Relaxed surfaces of AgAsLi2 (Cmcm)

Miller indices refer to the conventional cell with roughly a = 7.6 Å, b = 6.8 Å, c = 5.3 Å. A slab's termination, or an adsorbate's site, needn't be the most stable one. Unless it was free, the lattice is the bulk crystal's, which may come from another functional.

A (110) slab (6 Ag, 6 As and 12 Li atoms), relaxed in r2SCAN+rVV10:
24
Lattice="5.1128 0 0 0 5.3724 0 0 0 29.3556" pbc="T T F"
Li 0.57 4.029 7.378
As 3.111 4.029 7.979
Li 2.234 1.343 8.792
Ag 4.556 2.694 9.61
Ag 4.556 5.365 9.61
Li 2.069 4.029 10.445
As 0.905 1.343 11.161
Li 3.472 1.343 12.001
Li 0.024 4.029 12.278
As 2.587 4.029 13.085
Li 1.402 1.343 13.817
Ag 4.021 0 14.678
Ag 4.021 2.686 14.678
Li 1.526 4.029 15.539
As 0.341 1.343 16.271
Li 2.905 1.343 17.078
Li 4.569 4.029 17.355
As 2.024 4.029 18.195
Li 0.859 1.343 18.911
Ag 3.485 0.008 19.746
Ag 3.485 2.678 19.746
Li 0.694 4.029 20.564
As 4.93 1.343 21.377
Li 2.358 1.343 21.978

A (100) slab (6 Ag, 6 As and 12 Li atoms), relaxed in r2SCAN+rVV10:
24
Lattice="5.3724 0 0 0 6.8335 0 0 0 24.7554" pbc="T T F"
Li 1.343 2.411 7.397
Li 4.029 4.422 7.397
Ag 0 0 8.482
Ag 2.686 0 8.482
As 4.029 2.129 8.517
As 1.343 4.705 8.517
Li 1.343 2.407 9.998
Li 4.029 4.426 9.998
Li 4.029 1.022 10.971
Li 1.343 5.811 10.971
As 1.343 1.271 12.378
Ag 0 3.417 12.378
Ag 2.686 3.417 12.378
As 4.029 5.562 12.378
Li 4.029 1.022 13.784
Li 1.343 5.811 13.784
Li 1.343 2.407 14.758
Li 4.029 4.426 14.758
As 4.029 2.129 16.238
As 1.343 4.705 16.238
Ag 0 0 16.274
Ag 2.686 0 16.274
Li 1.343 2.411 17.359
Li 4.029 4.422 17.359

A (111) slab (12 Ag, 12 As and 24 Li atoms), relaxed in r2SCAN+rVV10 with the first 18 atoms held:
48
Lattice="7.4165 0 0 -0.753 10.1979 0 0 0 25.4776" pbc="T T F"
Ag 3.892 0.287 10.893
Ag 3.515 5.386 10.893
Li 5.257 3.008 11.196
Li 4.88 8.107 11.196
Li 0.741 4.611 11.923
Li 0.364 9.71 11.923
As 0.382 2.013 12.503
As 0.006 7.112 12.503
Ag 5.838 0.431 12.739
Ag 5.461 5.53 12.739
As 3.5 3.948 12.974
As 3.124 9.047 12.974
Li 3.141 1.35 13.555
Li 2.765 6.449 13.555
Li 6.042 2.953 14.281
Li 5.665 8.052 14.281
Ag 0.367 0.575 14.585
Ag -0.01 5.674 14.585
Li 1.687 2.739 7.839
Ag 6.612 1.298 8.041
Li 1.219 7.818 7.958
Li 4.652 4.226 8.366
Li 4.183 9.29 8.456
As 3.983 1.703 8.761
As 3.551 6.775 8.779
Ag 1.92 0.268 8.888
Ag 1.555 5.249 8.941
As 7.09 3.685 9.198
As 6.657 8.987 9.209
Li 6.255 6.304 9.504
Li 7.012 1.098 10.369
Li 2.256 2.689 10.686
Li 1.894 7.744 10.745
Li 1.235 8.415 14.733
Li 1.627 3.272 14.791
Li 4.287 4.863 15.108
Li 4.291 9.855 15.974
As 4.208 2.276 16.28
As 3.888 7.172 16.268
Ag 2.327 0.712 16.537
Ag 1.963 5.693 16.59
As -0.101 4.258 16.717
As -0.422 9.383 16.699
Li 6.363 6.869 17.022
Li 6.647 1.735 17.112
Ag 4.687 4.663 17.436
Li 1.91 8.341 17.519
Li 2.195 3.222 17.638

A (101) slab (10 Ag, 10 As and 20 Li atoms), relaxed in r2SCAN+rVV10 with the first 14 atoms held:
40
Lattice="6.8335 0 0 0 9.3129 0 0 0 25.3709" pbc="T T F"
Li 2.381 1.202 11.284
Li 1.036 5.858 11.284
Ag 0 3.099 11.588
Ag 3.417 7.756 11.588
Li 5.797 0.34 11.893
Li 4.453 4.997 11.893
As 2.145 3.874 12.685
As 1.272 8.531 12.685
Li 4.453 2.752 13.478
Li 5.797 7.408 13.478
Ag 0 4.649 13.783
Ag 3.417 9.305 13.783
Li 1.036 1.89 14.087
Li 2.381 6.546 14.087
Li 1.734 2.985 7.096
Ag 1.879 7.73 7.749
Li 6.237 6.921 8.045
As 1.369 5.25 8.189
As 2.042 0.833 8.35
Ag 6.691 1.54 9.249
Li 4.269 0.06 9.317
Ag 3.496 6.04 9.286
Li 5.942 4.448 9.355
Li 2.431 3.475 9.829
Li 0.904 8.448 10.079
As 5.521 7.033 10.476
As 4.691 2.397 10.559
As 4.691 5.351 14.812
As 5.521 0.716 14.894
Li 0.904 8.613 15.292
Li 2.431 4.273 15.542
Li 5.942 3.3 16.016
Ag 3.496 1.708 16.084
Ag 6.691 6.208 16.122
Li 4.269 7.688 16.054
As 2.042 6.915 17.021
As 1.369 2.499 17.182
Li 6.237 0.827 17.326
Ag 1.879 0.018 17.622
Li 1.734 4.763 18.275
